Relaxed structures from a DFT study of B2 adsorbed on Al-terminated Al3Ti(110)

They can include metastable forms and reference structures, such as a clean host or a free molecule. Learned potentials proposed many of the starting structures, and made any amorphous part.

A slab (Al66B2Ti18), relaxed in rev-vdW-DF2 with the first 48 atoms held:
86
Lattice="10.842 0 0 -2.7105 12.9145 0 0 0 22.5" pbc="T T F"
Al 1.355 2.152 6
Al 4.066 2.152 6
Al 6.776 2.152 6
Al 9.487 2.152 6
Al -1.355 6.457 6
Al 1.355 6.457 6
Al 4.066 6.457 6
Al 6.776 6.457 6
Al -1.355 10.762 6
Al 1.355 10.762 6
Al 4.066 10.762 6
Al 6.776 10.762 6
Al 0 0 7.355
Ti 2.711 0 7.355
Al 5.421 0 7.355
Ti 8.132 0 7.355
Ti 0 4.305 7.355
Al 2.71 4.305 7.355
Ti 5.421 4.305 7.355
Al 8.132 4.305 7.355
Al 0 8.61 7.355
Ti 2.711 8.61 7.355
Al 5.421 8.61 7.355
Ti 8.131 8.61 7.355
Al 1.355 2.152 8.71
Al 4.066 2.152 8.71
Al 6.776 2.152 8.71
Al 9.487 2.152 8.71
Al -1.355 6.457 8.71
Al 1.355 6.457 8.71
Al 4.066 6.457 8.71
Al 6.776 6.457 8.71
Al -1.355 10.762 8.71
Al 1.355 10.762 8.71
Al 4.066 10.762 8.71
Al 6.776 10.762 8.71
Ti 0 0 10.066
Al 2.711 0 10.066
Ti 5.421 0 10.066
Al 8.132 0 10.066
Al 0 4.305 10.066
Ti 2.71 4.305 10.066
Al 5.421 4.305 10.066
Ti 8.132 4.305 10.066
Ti 0 8.61 10.066
Al 2.711 8.61 10.066
Ti 5.421 8.61 10.066
Al 8.131 8.61 10.066
Al 6.768 2.123 11.418
Al 9.497 2.123 11.419
Al 1.358 2.159 11.411
Al 4.062 2.16 11.411
Al 1.36 6.45 11.411
Al -1.346 6.487 11.418
Al 4.063 6.451 11.411
Al 6.766 6.487 11.419
Al -1.36 10.759 11.413
Al 1.355 10.762 11.414
Al 4.071 10.766 11.413
Al 6.776 10.762 11.411
Al 8.132 4.304 12.496
Ti 8.134 0.037 12.818
Ti 2.712 8.627 12.773
Ti 8.13 8.574 12.818
Ti -0.001 12.898 12.773
Ti -0.069 4.305 12.971
Al 2.711 4.305 13.024
Ti 5.491 4.307 12.971
Al 0.004 8.629 12.966
Al 5.415 8.633 12.973
Al -2.704 12.893 12.973
Al 2.707 12.896 12.966
Al 1.382 2.086 14.057
Al 4.039 2.087 14.056
Al 6.777 2.14 14.145
Al 9.493 2.138 14.144
Al -1.355 6.472 14.146
Al 1.382 6.524 14.056
Al 4.039 6.525 14.057
Al 6.77 6.475 14.144
Al -1.354 10.749 14.071
Al 1.355 10.763 14.073
Al 4.065 10.777 14.071
Al 6.776 10.763 14.07
B 7.306 4.309 14.423
B 8.958 4.304 14.423

A slab (Al66B2Ti18), relaxed in rev-vdW-DF2 with the first 48 atoms held:
86
Lattice="10.842 0 0 -2.7105 12.9145 0 0 0 22.5" pbc="T T F"
Al 1.355 2.152 6
Al 4.066 2.152 6
Al 6.776 2.152 6
Al 9.487 2.152 6
Al -1.355 6.457 6
Al 1.355 6.457 6
Al 4.066 6.457 6
Al 6.776 6.457 6
Al -1.355 10.762 6
Al 1.355 10.762 6
Al 4.066 10.762 6
Al 6.776 10.762 6
Al 0 0 7.355
Ti 2.711 0 7.355
Al 5.421 0 7.355
Ti 8.132 0 7.355
Ti 0 4.305 7.355
Al 2.71 4.305 7.355
Ti 5.421 4.305 7.355
Al 8.132 4.305 7.355
Al 0 8.61 7.355
Ti 2.711 8.61 7.355
Al 5.421 8.61 7.355
Ti 8.131 8.61 7.355
Al 1.355 2.152 8.71
Al 4.066 2.152 8.71
Al 6.776 2.152 8.71
Al 9.487 2.152 8.71
Al -1.355 6.457 8.71
Al 1.355 6.457 8.71
Al 4.066 6.457 8.71
Al 6.776 6.457 8.71
Al -1.355 10.762 8.71
Al 1.355 10.762 8.71
Al 4.066 10.762 8.71
Al 6.776 10.762 8.71
Ti 0 0 10.066
Al 2.711 0 10.066
Ti 5.421 0 10.066
Al 8.132 0 10.066
Al 0 4.305 10.066
Ti 2.71 4.305 10.066
Al 5.421 4.305 10.066
Ti 8.132 4.305 10.066
Ti 0 8.61 10.066
Al 2.711 8.61 10.066
Ti 5.421 8.61 10.066
Al 8.131 8.61 10.066
Al 1.354 2.187 11.415
Al 6.776 2.164 11.396
Al 9.478 2.159 11.399
Al 1.346 6.452 11.409
Al 4.062 6.455 11.41
Al 6.77 6.464 11.413
Al 9.476 6.458 11.405
Al -1.348 10.749 11.416
Al 1.368 10.734 11.372
Al 4.064 10.76 11.414
Al 6.769 10.768 11.409
Al 4.064 2.141 11.461
Ti 0.012 12.887 12.738
Ti 8.095 0.004 12.767
Ti -0.027 4.295 12.78
Ti 5.408 4.299 12.787
Ti 2.715 8.582 12.78
Ti 8.125 8.638 12.807
Al 10.757 0.028 12.856
Al 2.697 4.312 12.927
Al 8.105 4.333 12.945
Al 2.717 12.911 12.91
Al -0.002 8.59 12.985
Al 5.418 8.593 12.979
Al 6.765 2.144 14.044
Al 9.401 2.166 14.045
Al 1.392 10.687 14.01
Al 1.342 6.435 14.066
Al 4.061 6.444 14.068
Al 6.763 6.454 14.074
Al 9.471 6.463 14.064
Al -1.382 10.772 14.139
Al 4.058 10.757 14.064
Al 6.733 10.755 14.073
Al 4.106 2.263 14.201
Al 1.179 2.385 14.272
B 1.38 0.114 14.477
B 2.642 0.966 14.841
